Relaxed point defects in TaW2Ti2C5 (R-3m)

Each is one defect in a periodic cell, named by the atoms that it adds and removes. Nearby atoms may have rearranged, and its site needn't be the most stable one. Unless it was free, the lattice is the bulk crystal's, which may come from another functional.

V in place of one Ta atom (C45Ta8Ti18VW18, net moment 2.8 μB), relaxed in r2SCAN:
90
Lattice="4.5647 7.9062 0 -9.1293 0 0 6.0862 3.5139 12.9075" pbc="T T T"
Ta -6.139 0 0
Ta -2.99 0 0
V 0 0 0
Ta -4.565 2.635 0.02
Ta -1.496 2.59 0
Ta 1.495 2.59 0
Ta -3.069 5.316 0
Ta 3.069 5.317 0
C -7.623 0.87 1.321
C -4.564 0.873 1.307
C -1.506 0.87 1.32
C -6.091 3.517 1.307
C -3.038 3.517 1.307
C 0 3.513 1.312
C -4.564 6.167 1.32
C -1.522 6.15 1.312
C 1.523 6.15 1.313
W -6.078 1.761 2.641
W -3.049 1.761 2.642
W 0.001 1.76 2.626
W -4.564 4.385 2.642
W -1.523 4.392 2.627
W 1.525 4.392 2.626
W -3.04 7.027 2.626
W 0.001 7.031 2.626
W 3.042 7.027 2.626
C -3.045 3.513 3.916
C 0 3.513 3.914
C 3.046 3.513 3.915
C -1.522 6.15 3.914
C 4.565 6.144 3.914
C 1.523 6.15 3.914
C 0 8.787 3.915
C 3.039 8.787 3.914
C 6.091 8.787 3.913
Ti -4.564 2.636 5.21
Ti -1.522 2.635 5.199
Ti 1.52 2.636 5.196
Ti -3.044 5.27 5.199
Ti -0.001 5.27 5.198
Ti 3.042 5.271 5.2
Ti -1.522 7.905 5.196
Ti 1.521 7.905 5.2
Ti 4.564 7.906 5.192
C -3.044 1.758 6.455
C 3.043 1.757 6.454
C -4.564 4.391 6.455
C -1.521 4.393 6.454
C 1.521 4.394 6.454
C 0.001 7.026 6.454
C 3.042 7.027 6.454
C 6.086 7.029 6.452
C 4.566 9.662 6.452
Ti -3.042 3.515 7.715
Ti 0 3.515 7.708
Ti 3.043 3.515 7.712
Ti -1.521 6.149 7.708
Ti 1.522 6.15 7.71
Ti 4.565 6.15 7.708
Ti 0.001 8.784 7.712
Ti 3.044 8.785 7.708
Ti 6.086 8.784 7.698
C -4.569 2.633 8.995
C -1.517 2.633 8.993
C 1.521 2.633 8.992
C -3.043 5.276 8.993
C -0.001 5.27 8.993
C 3.044 5.27 8.993
C -1.524 7.907 8.992
C 1.521 7.907 8.993
C 4.567 7.907 8.991
W -1.521 4.393 10.282
W 1.52 4.389 10.282
W 4.562 4.393 10.281
W -0.003 7.028 10.282
W 3.044 7.028 10.28
W 6.085 7.035 10.266
W 1.521 9.661 10.281
W 4.571 9.659 10.266
W 7.6 9.659 10.267
C -0.001 5.27 11.595
C 3.043 5.27 11.595
C 6.086 5.253 11.587
C 1.521 7.907 11.595
C 4.559 7.903 11.6
C 7.612 7.903 11.601
C 6.086 10.547 11.601
C 3.027 10.55 11.587
C 9.144 10.55 11.587
Ta 6.087 8.785 12.887
